Relaxed point defects in HfTi2N2 (Immm)

Each is one defect in a periodic cell, named by the atoms that it adds and removes. Nearby atoms may have rearranged, and its site needn't be the most stable one. Unless it was free, the lattice is the bulk crystal's, which may come from another functional.

One interstitial P atom (Hf15N30PTi30), relaxed in r2SCAN with the lattice free:
76
Lattice="0 0 9.6594 -7.7937 -6.1972 -4.8297 7.7937 -6.1972 4.8297" pbc="T T T"
N -6.235 -6.207 -3.251
Ti -4.669 -6.246 -1.867
Ti -7.777 -6.207 -1.832
N -4.661 -8.273 -1.609
N -4.647 -4.183 -1.624
Hf -3.097 -8.273 -0.004
Hf -3.097 -4.502 -0.004
N -4.661 -8.273 1.601
N -1.534 -8.273 1.601
N 1.568 -8.273 1.581
N -4.647 -4.183 1.615
N -1.547 -4.183 1.615
N 1.559 -4.143 1.578
Ti 1.582 -10.34 1.824
Ti -7.777 -6.207 1.824
Ti 1.582 -6.207 1.824
Ti -1.562 -2.076 1.821
Ti 1.555 -2.076 1.807
Ti -1.526 -10.301 1.858
Ti -4.669 -6.246 1.858
Ti -1.526 -6.246 1.858
Ti -3.097 -8.273 3.02
Ti 0.043 -8.273 3.014
Ti 3.161 -8.273 3.001
Ti -3.097 -4.175 3.021
Ti 0.017 -4.143 2.998
Ti 3.125 -4.104 2.963
N 0.04 -10.34 3.243
N -6.235 -6.207 3.243
N 0.04 -6.207 3.243
N 3.146 -6.167 3.206
N 0.031 -2.076 3.24
N -3.097 -6.224 3.254
Hf 1.593 -10.43 4.825
Hf -1.525 -10.335 4.825
P 4.696 -8.273 4.825
Hf -4.67 -6.212 4.825
Hf -1.525 -6.212 4.825
Hf 1.593 -6.117 4.825
Hf 4.696 -5.847 4.825
Hf -1.538 -2.076 4.825
Hf 1.582 -2.076 4.825
N 0.04 -10.34 6.408
N -3.097 -6.224 6.397
N 0.04 -6.207 6.408
N 3.146 -6.167 6.445
N 6.246 -6.167 6.445
N 0.031 -2.076 6.411
Ti -3.097 -8.273 6.631
Ti 0.043 -8.273 6.637
Ti -3.097 -4.175 6.63
Ti 3.161 -8.273 6.65
Ti 0.017 -4.143 6.653
Ti 3.125 -4.104 6.688
Ti -1.526 -10.301 7.793
Ti 1.582 -10.34 7.827
Ti -1.526 -6.246 7.793
Ti 1.582 -6.207 7.827
Ti -1.562 -2.076 7.83
Ti 1.555 -2.076 7.844
Ti 4.696 -6.175 7.851
N -1.547 -4.183 8.036
N -1.534 -8.273 8.05
N 1.568 -8.273 8.069
N 4.696 -8.273 8.057
N 1.559 -4.143 8.073
N 4.696 -4.125 8.084
Hf 0.006 -12.314 9.655
Hf 0.017 -8.273 9.655
Hf 3.137 -8.273 9.655
Hf 0.006 -4.233 9.655
Hf 3.123 -4.138 9.655
N 4.696 -4.125 11.227
N 4.696 -8.273 11.253
Ti 4.696 -6.175 11.459
N 6.246 -6.167 12.866
